Relaxed point defects in ScPt5Si (P4/mmm)

Each is one defect in a periodic cell, named by the atoms that it adds and removes. Nearby atoms may have rearranged, and its site needn't be the most stable one. Unless it was free, the lattice is the bulk crystal's, which may come from another functional.

One Si vacancy (Pt40Sc8Si7), relaxed in r2SCAN:
55
Lattice="0 -7.8967 7.0261 -7.8967 0 7.0261 -15.7933 -15.7933 14.0522" pbc="T T T"
Si -1.974 -1.974 3.513
Pt -1.975 -3.951 4.971
Pt -3.951 -1.975 4.971
Pt -5.923 -5.923 7.015
Pt -1.974 -5.923 7.026
Sc -3.956 -3.956 7
Pt -5.923 -1.974 7.026
Pt -7.894 -9.871 9.081
Pt -3.951 -9.871 9.081
Pt -9.871 -7.894 9.081
Pt -5.923 -7.902 9.082
Pt -7.902 -5.923 9.082
Pt -9.871 -3.951 9.081
Si -9.871 -9.871 10.539
Si -5.923 -9.917 10.539
Si -9.917 -5.923 10.539
Si -5.923 -5.923 10.539
Pt -5.923 -11.892 11.972
Pt -9.87 -11.848 11.997
Pt -11.848 -9.87 11.997
Pt -7.894 -9.871 11.997
Pt -9.871 -7.894 11.997
Pt -5.923 -7.902 11.996
Pt -11.892 -5.923 11.972
Pt -7.902 -5.923 11.996
Sc -7.889 -11.853 14.026
Sc -11.853 -7.889 14.026
Sc -15.785 -15.785 14.078
Sc -11.853 -15.785 14.078
Pt -13.819 -13.819 14.063
Pt -9.871 -13.819 14.052
Sc -15.785 -11.853 14.078
Sc -11.853 -11.853 14.078
Pt -13.819 -9.871 14.052
Pt -9.871 -9.871 14.052
Pt -15.791 -17.767 16.107
Pt -11.848 -17.767 16.107
Pt -17.767 -15.791 16.107
Pt -13.819 -15.746 16.133
Pt -15.746 -13.819 16.133
Pt -11.892 -13.819 16.133
Pt -13.819 -11.892 16.133
Pt -17.767 -11.848 16.107
Si -13.819 -17.721 17.565
Si -17.721 -13.819 17.565
Pt -13.819 -19.736 19.022
Pt -15.791 -17.767 19.023
Pt -17.767 -15.791 19.023
Pt -13.819 -15.746 18.998
Pt -19.736 -13.819 19.022
Pt -15.746 -13.819 18.998
Pt -17.768 -17.768 21.078
Sc -15.785 -15.785 21.052
Pt -19.736 -21.716 23.134
Pt -21.716 -19.736 23.134
